Relaxed surfaces of ScMoO4 (P2/c)

Miller indices refer to the conventional cell with roughly a = 4.8 Å, b = 5.7 Å, c = 5.0 Å, beta = 91.0°. A slab's termination, or an adsorbate's site, needn't be the most stable one. Unless it was free, the lattice is the bulk crystal's, which may come from another functional.

A (12-1) slab (20 Mo, 80 O and 20 Sc atoms), relaxed in r2SCAN with the first 48 atoms held:
120
Lattice="11.2033 0 0 -3.294 10.9602 0 0 0 26.6155" pbc="T T F"
Mo 0.451 0.747 11.389
Mo 4.406 6.227 11.389
O 6.765 4.089 11.845
O -0.484 9.569 11.845
Sc 2.731 3.269 11.872
Sc 6.686 8.749 11.872
O 2.115 1.257 12.05
O 0.947 4.37 12.042
O 6.07 6.737 12.05
O 4.902 9.85 12.042
O 10.36 1.992 12.089
O 3.111 7.473 12.089
O 7.552 1.5 12.329
O 0.304 6.98 12.329
O 4.594 2.236 12.368
O 9.716 4.603 12.376
O 8.548 7.716 12.368
O 2.468 10.083 12.376
Sc 3.977 0.224 12.546
Sc 7.932 5.704 12.546
O 3.898 4.884 12.572
O 7.853 10.364 12.572
Mo 6.257 2.745 13.029
Mo -0.991 8.226 13.029
Mo 0.181 5.234 13.586
Mo 4.136 10.714 13.586
O 2.54 3.095 14.043
O 6.495 8.576 14.043
Sc 9.71 2.275 14.07
Sc 2.462 7.755 14.07
O 9.094 0.263 14.248
O 7.926 3.376 14.24
O 1.845 5.743 14.248
O 0.677 8.856 14.24
O 6.135 0.999 14.287
O -1.113 6.479 14.287
O 3.328 0.506 14.527
O 7.282 5.987 14.527
O 0.369 1.242 14.566
O 5.492 3.609 14.574
O 4.324 6.722 14.566
O -1.757 9.089 14.574
Sc 3.707 4.71 14.744
Sc 7.662 10.19 14.744
O -0.326 3.89 14.77
O 3.628 9.37 14.77
Mo 2.033 1.752 15.227
Mo 5.987 7.232 15.227
O 0.181 0.705 7.609
O 4.136 6.186 7.609
O 2.268 3.893 7.759
O 6.223 9.372 7.759
O 4.975 3.577 8.141
O -2.273 9.057 8.14
O 3.43 0.742 8.255
O 7.385 6.222 8.255
Mo 3.647 4.735 8.492
Mo 7.602 10.215 8.492
Sc 1.8 1.889 8.566
Sc 5.755 7.369 8.566
Mo 4.792 1.743 9.356
Mo 8.746 7.224 9.355
O 6.606 2.266 9.601
Sc 7.112 4.381 9.643
O -0.642 7.746 9.601
Sc -0.137 9.862 9.643
O -0.119 5.126 9.686
O 3.836 10.606 9.686
O 1.349 0.003 9.843
O 5.303 5.484 9.842
O 3.304 2.878 9.921
O 7.259 8.358 9.921
O 10.036 0.112 10.042
O 8.938 3.194 9.983
O 2.787 5.593 10.042
O 1.689 8.674 9.983
O 0.567 2.455 10.099
O 4.522 7.935 10.099
Sc 8.316 1.316 10.433
Sc 1.067 6.796 10.433
O 4.354 0.295 10.522
O 8.309 5.775 10.522
Mo -0.634 3.865 10.782
Mo 3.321 9.345 10.782
Mo 7.073 4.114 15.833
Mo -0.176 9.594 15.833
O 9.334 2.204 16.094
O 2.085 7.684 16.093
Sc 5.371 1.183 16.182
Sc -1.877 6.663 16.182
O 1.917 0.044 16.517
O 5.872 5.524 16.517
O 3.652 2.386 16.573
O 8.704 4.785 16.632
O 7.607 7.867 16.573
O 1.456 10.265 16.632
O 3.135 5.101 16.695
O 7.089 10.581 16.695
O 1.135 2.496 16.773
O 5.09 7.976 16.773
O 6.558 2.853 16.93
O -0.691 8.333 16.93
O 7.081 0.233 17.014
Sc -0.673 3.598 16.973
O -0.168 5.713 17.014
Sc 3.282 9.078 16.973
Mo 8.896 0.755 17.26
Mo 1.647 6.236 17.26
Sc 0.684 0.61 18.049
Sc 4.638 6.09 18.049
Mo 2.791 3.244 18.123
Mo 6.746 8.724 18.123
O 10.257 1.757 18.36
O 3.009 7.237 18.36
O 1.463 4.402 18.475
O 5.418 9.883 18.475
O 4.171 4.087 18.857
O 8.125 9.567 18.857
O 2.303 1.793 19.007
O 6.258 7.274 19.007

A (11-1) slab (16 Mo, 64 O and 16 Sc atoms), relaxed in r2SCAN with the first 40 atoms held:
96
Lattice="7.4757 0 0 1.1837 11.9622 0 0 0 26.0838" pbc="T T F"
O 7.008 4.27 10.727
O 3.862 10.251 10.727
Mo 4.068 3.123 11.347
Mo 0.922 9.104 11.347
Sc 1.958 0.161 11.387
O 0.413 1.599 11.444
Sc 6.287 6.142 11.387
O 4.742 7.58 11.444
O 4.494 4.914 11.622
O 1.348 10.895 11.622
Sc 6.095 0.371 11.679
Mo 0.839 3.39 11.719
Sc 2.949 6.352 11.679
Mo 5.168 9.371 11.719
O 5.374 2.243 12.339
O 2.228 8.224 12.339
O 1.323 5.326 12.534
O 5.653 11.307 12.534
O 2.672 2.673 12.598
O 7.001 8.654 12.598
O 2.033 0.03 13.485
O 7.711 3.358 13.55
O 6.362 6.011 13.485
O 4.565 9.339 13.55
O 6.806 0.46 13.745
O 3.66 6.441 13.745
Sc 6.085 2.332 14.405
Mo 0.72 5.294 14.365
Sc 2.939 8.313 14.405
Mo 5.049 11.275 14.365
O 4.54 3.77 14.462
O 1.394 9.751 14.462
O 4.292 1.103 14.639
O 1.146 7.085 14.639
Sc 2.746 2.542 14.697
Mo 4.966 5.561 14.737
Sc 7.076 8.523 14.697
Mo 1.82 11.542 14.737
O 2.026 4.414 15.357
O 6.356 10.395 15.357
O 3.711 5.468 7.42
O 8.041 11.449 7.42
O 3.027 2.23 7.568
O 7.357 8.212 7.568
O 5.719 2.115 7.732
O 2.573 8.096 7.731
O 0.777 5.431 8.254
O 5.107 11.412 8.254
Mo 7.306 0.904 8.393
Sc 2.326 3.963 8.442
Mo 4.16 6.886 8.393
Sc 6.655 9.944 8.442
O 0.566 2.731 8.462
O 4.895 8.712 8.462
Mo 4.192 1.326 8.604
Mo 1.046 7.307 8.604
Sc 6.427 4.101 8.742
Sc 3.281 10.083 8.742
O 1.337 0.026 9.226
O 5.666 6.007 9.226
O 4.486 3.352 9.484
O 1.34 9.333 9.484
O 5.992 0.665 9.703
O 2.846 6.646 9.703
O 3.535 1.244 10.46
O 2.211 3.931 10.505
O 7.864 7.226 10.46
O 6.54 9.912 10.505
O 1.17 1.458 15.624
O 6.823 4.753 15.578
O 5.499 7.439 15.624
O 3.677 10.734 15.578
O 6.188 2.038 16.381
O 3.042 8.019 16.381
O 4.548 5.332 16.6
O 1.402 11.313 16.6
O 3.368 2.677 16.857
O 7.697 8.658 16.857
Sc 2.607 4.582 17.342
Sc 6.937 10.563 17.342
Mo 0.512 1.377 17.48
Mo 4.842 7.358 17.48
Sc 6.708 4.721 17.642
O 0.993 5.953 17.622
Sc 3.562 10.702 17.642
O 5.322 11.934 17.622
Mo 4.874 1.798 17.691
Mo 1.728 7.779 17.691
O 0.781 3.253 17.83
O 5.11 9.234 17.83
O 6.461 0.588 18.352
O 3.315 6.569 18.352
O 1.677 0.472 18.516
O 6.006 6.453 18.515
O 5.322 3.216 18.664
O 2.177 9.197 18.664

A (001) slab (12 Mo, 48 O and 12 Sc atoms), relaxed in r2SCAN with the first 28 atoms held:
72
Lattice="5.5547 0 0 0 9.7293 0 0 0 29.5305" pbc="T T F"
O 0.513 1.109 12.094
O 0.513 5.973 12.094
O 5.042 3.756 12.443
O 5.042 8.621 12.443
O 2.212 3.537 12.78
O 2.212 8.401 12.78
Sc 3.898 2.355 13.517
Mo 1.046 4.787 13.517
Sc 3.898 7.219 13.517
Mo 1.046 9.652 13.517
O 2.212 1.172 14.254
O 2.212 6.037 14.254
O 5.042 0.953 14.59
O 5.042 5.818 14.59
O 0.513 3.601 14.94
O 0.513 8.465 14.94
O 3.343 3.381 15.277
O 3.343 8.246 15.277
Sc 1.657 2.199 16.014
Mo 4.508 4.631 16.014
Sc 1.657 7.064 16.014
Mo 4.508 9.496 16.014
O 3.343 1.017 16.75
O 3.343 5.882 16.75
O 0.513 0.798 17.087
O 0.513 5.662 17.087
O 5.042 3.445 17.437
O 5.042 8.31 17.437
O 2.45 3.975 7.638
O 2.45 8.839 7.638
O 5.236 4.016 7.693
O 5.236 8.881 7.693
Sc 3.803 2.71 8.547
Mo 1.095 4.782 8.499
Sc 3.803 7.574 8.547
Mo 1.095 9.647 8.5
O 2.126 1.506 9.049
O 2.126 6.371 9.049
O 5.04 1.264 9.572
O 5.04 6.129 9.572
O 0.739 4.01 10.169
O 0.739 8.874 10.169
O 3.44 3.638 10.259
O 3.44 8.503 10.259
Mo 4.581 0.097 11.003
Sc 1.732 2.4 10.99
Mo 4.581 4.961 11.003
Sc 1.732 7.265 10.99
O 3.352 1.295 11.746
O 3.352 6.159 11.746
O 2.203 3.259 17.784
O 2.203 8.124 17.784
Sc 3.822 2.154 18.541
Mo 0.974 4.457 18.528
Sc 3.822 7.018 18.541
Mo 0.974 9.322 18.527
O 2.115 0.916 19.272
O 2.115 5.78 19.272
O 4.816 0.544 19.362
O 4.816 5.409 19.362
O 0.515 3.29 19.958
O 0.515 8.154 19.958
O 3.428 3.048 20.481
O 3.428 7.912 20.481
Sc 1.752 1.844 20.984
Mo 4.46 4.636 21.031
Sc 1.752 6.709 20.984
Mo 4.46 9.501 21.031
O 0.319 0.537 21.838
O 0.319 5.402 21.838
O 3.104 0.579 21.892
O 3.104 5.444 21.892

A (110) slab (12 Mo, 48 O and 12 Sc atoms), relaxed in r2SCAN with the first 32 atoms held:
72
Lattice="5.0031 0 0 0.6045 14.7551 0 0 0 24.9028" pbc="T T F"
O 2.745 1.107 10.136
O 4.712 4.861 10.142
O 3.047 8.485 10.136
O 5.014 12.238 10.142
O 0.593 2.517 11.106
O 2.56 6.27 11.111
O 0.895 9.894 11.106
O 2.863 13.648 11.111
Mo 1.251 0.788 11.312
Mo 1.553 8.165 11.312
Sc 1.402 4.532 11.361
Sc 1.704 11.91 11.361
O 3.095 3.368 11.849
O 5.062 7.043 11.786
O 3.397 10.745 11.849
O 5.364 14.42 11.786
O 1.908 0.814 13.053
O 0.243 4.517 13.117
O 2.211 8.192 13.053
O 0.546 11.895 13.117
Sc 3.903 7.028 13.542
Sc 4.206 14.405 13.542
Mo 3.752 3.394 13.591
Mo 4.055 10.772 13.591
O 4.41 1.665 13.797
O 2.745 5.29 13.792
O 4.712 9.043 13.797
O 3.047 12.667 13.792
O 2.258 3.075 14.767
O 0.593 6.699 14.761
O 2.56 10.453 14.767
O 0.895 14.077 14.761
O 1.292 5.359 7.115
O 1.594 12.737 7.115
O 1.725 1.915 7.189
O 2.028 9.293 7.189
Mo 1.244 3.634 7.746
Sc 1.715 7.342 7.743
Mo 1.546 11.011 7.746
Sc 2.017 14.72 7.743
O 4.508 3.216 7.996
O 4.81 10.594 7.996
O 3.533 6.633 8.192
O 3.835 14.011 8.191
O 0.363 0.247 9.421
O 2.126 3.872 9.373
O 0.665 7.625 9.421
O 2.428 11.25 9.373
Sc 3.87 2.896 9.911
Mo 4.023 6.601 9.923
Sc 4.172 10.273 9.911
Mo 4.326 13.979 9.923
Sc 1.133 1.287 14.992
Mo 1.282 4.958 14.979
Sc 1.436 8.664 14.992
Mo 1.584 12.336 14.979
O 2.877 0.31 15.53
O 4.64 3.935 15.482
O 3.179 7.687 15.53
O 4.943 11.313 15.482
O 1.772 4.927 16.711
O 2.074 12.304 16.711
O 0.495 0.966 16.907
O 0.798 8.344 16.907
Mo 3.759 0.549 17.157
Sc 3.59 4.218 17.16
Mo 4.062 7.926 17.157
Sc 3.892 11.595 17.16
O 3.278 2.267 17.714
O 3.58 9.645 17.714
O 4.014 6.201 17.788
O 4.316 13.578 17.788

A (10-2) slab (12 Mo, 48 O and 12 Sc atoms), relaxed in r2SCAN with the first 24 atoms held:
72
Lattice="5.5547 0 0 0 10.6602 0 0 0 27.8981" pbc="T T F"
Sc 1.657 3.697 12.007
Sc 3.898 9.027 12.007
O 0.513 0.135 12.681
O 5.042 5.465 12.681
O 3.343 0.099 13.081
Mo 4.508 1.548 13.147
O 2.212 5.429 13.081
Mo 1.046 6.878 13.147
O 3.343 2.998 13.212
O 2.212 8.328 13.212
O 0.513 2.962 13.612
O 5.042 8.292 13.612
Sc 3.898 4.729 14.286
Sc 1.657 10.059 14.286
O 5.042 1.167 14.96
O 0.513 6.497 14.96
O 2.212 1.131 15.36
Mo 1.046 2.58 15.425
O 3.343 6.461 15.36
Mo 4.508 7.911 15.425
O 2.212 4.03 15.491
O 3.343 9.36 15.491
O 5.042 3.994 15.891
O 0.513 9.324 15.891
O 0.178 3.201 8.188
O 5.377 8.531 8.188
Sc 1.749 1.964 8.314
O 2.687 3.784 8.321
Sc 3.806 7.294 8.314
O 2.868 9.114 8.321
O 3.687 1.288 8.405
O 1.868 6.618 8.405
Mo 1.164 4.898 8.679
Mo 4.391 10.228 8.679
O 0.745 0.347 8.82
O 4.81 5.677 8.82
Sc 4.242 3.074 9.588
Sc 1.313 8.404 9.588
O 1.986 2.044 10.467
O 0.436 4.361 10.48
O 3.568 7.374 10.467
O 5.119 9.691 10.48
O 3.29 4.422 10.845
O 2.265 9.752 10.845
Mo 0.97 0.508 10.881
Mo 4.584 5.838 10.881
O 4.944 1.878 11.278
O 0.611 7.208 11.278
Sc 3.796 0.529 16.469
Sc 1.759 5.859 16.469
O 0.455 2.136 17.186
O 5.1 7.466 17.186
O 3.205 2.277 17.636
O 2.35 7.607 17.636
Mo 4.506 3.562 17.745
Mo 1.049 8.893 17.745
O 0.865 4.958 18.05
O 3.627 5.133 17.968
O 4.69 10.288 18.05
O 1.927 10.463 17.968
Sc 1.439 1.705 19.136
Sc 4.116 7.035 19.136
O 5.193 3.044 19.303
O 0.362 8.374 19.303
Mo 1.215 5.014 19.828
Mo 4.339 10.344 19.828
O 3.123 0.897 20.126
O 2.431 6.228 20.126
O 1.897 3.444 20.314
O 3.657 8.774 20.314
O 0.3 0.393 20.417
O 5.255 5.723 20.417

A (11-2) slab (20 Mo, 80 O and 20 Sc atoms), relaxed in r2SCAN with the first 44 atoms held:
120
Lattice="10.6602 0 0 2.0643 12.0079 0 0 0 25.1327" pbc="T T F"
Sc 9.027 2.398 10.883
Mo 6.878 5.468 10.855
Sc 4.729 8.402 10.883
Mo 2.58 11.472 10.855
O 7.26 0.134 11.084
O 2.962 6.138 11.084
O 5.429 4.365 11.237
O 11.791 10.369 11.237
O 8.328 4.414 11.358
O 4.03 10.418 11.358
O 10.759 3.319 11.666
O 6.461 9.323 11.666
O 2.998 3.369 11.787
O 9.36 9.373 11.787
O 5.465 1.595 11.941
O 11.827 7.599 11.941
Sc 10.059 5.336 12.141
Sc 5.762 11.339 12.141
Mo 1.548 2.265 12.169
Mo 7.911 8.269 12.169
O 0.135 0.646 12.33
O 6.497 6.65 12.33
O 8.292 1.949 12.802
O 3.994 7.952 12.802
Mo 6.878 0.329 12.963
Sc 4.729 3.263 12.991
Mo 2.58 6.333 12.963
Sc 11.092 9.267 12.991
O 2.962 0.999 13.192
O 9.324 7.003 13.192
O 1.131 5.23 13.346
O 7.493 11.234 13.346
O 4.03 5.279 13.466
O 10.392 11.283 13.466
O 6.461 4.184 13.775
O 2.163 10.188 13.775
O 9.36 4.234 13.895
O 5.062 10.237 13.895
O 1.167 2.46 14.049
O 7.529 8.464 14.049
Sc 10.059 0.196 14.249
Sc 5.762 6.2 14.249
Mo 7.911 3.13 14.277
Mo 3.613 9.134 14.277
O 4.394 7.921 7.15
O 8.692 1.918 7.15
O 0.813 1.359 7.497
O 7.175 7.363 7.497
O 9.85 5.415 7.697
O 5.553 11.419 7.697
Mo 9.803 0.757 8.019
Mo 5.505 6.761 8.02
Sc 8.311 3.692 8.125
Sc 4.014 9.696 8.125
O 4.667 5.151 8.162
O 11.03 11.156 8.163
O 6.179 0.215 8.655
Sc 2.399 1.187 8.727
O 1.881 6.219 8.655
Sc 8.761 7.19 8.727
Mo 11.206 4.743 8.789
Mo 6.908 10.746 8.788
O 1.935 3.532 8.918
O 8.298 9.536 8.917
O 7.472 5.365 9.026
O 3.175 11.368 9.026
O 9.858 3.361 9.204
O 5.561 9.364 9.203
O 4.296 2.341 9.398
O 10.659 8.345 9.398
O 7.292 2.562 9.581
O 2.994 8.566 9.581
O 9.904 0.848 9.909
Sc 3.737 4.347 9.882
O 5.604 6.85 9.909
Sc 10.099 10.351 9.882
Mo 5.838 1.422 10.039
Mo 1.54 7.426 10.039
O 10.832 5.765 10.306
O 6.534 11.768 10.306
O 1.967 1.081 10.701
O 8.329 7.085 10.7
O 6.459 1.514 14.432
O 2.162 7.518 14.432
O 3.957 2.834 14.827
O 10.32 8.837 14.827
Mo 2.588 1.173 15.094
Mo 8.951 7.176 15.094
O 9.183 1.747 15.224
O 4.887 7.752 15.223
Sc 11.052 4.251 15.251
Sc 6.754 10.255 15.251
O 1.135 0.033 15.551
O 7.497 6.036 15.551
O 4.131 0.254 15.734
O 10.493 6.257 15.734
O 4.93 5.238 15.929
O 11.293 11.241 15.929
O 7.316 3.234 16.107
O 3.019 9.238 16.107
O 2.193 5.067 16.216
O 8.556 11.07 16.215
Mo 3.583 3.856 16.344
Mo 9.945 9.86 16.344
Sc 6.028 1.408 16.406
Sc 1.73 7.412 16.406
O 2.247 2.379 16.478
O 8.61 8.383 16.478
O 10.122 3.446 16.97
Sc 6.477 4.907 17.008
O 5.824 9.451 16.97
Sc 2.18 10.91 17.008
Mo 9.284 1.837 17.113
Mo 4.986 7.842 17.113
O 4.938 3.183 17.436
O 11.301 9.187 17.436
O 7.613 1.235 17.636
O 3.316 7.24 17.636
O 10.395 0.676 17.983
O 6.097 6.681 17.983
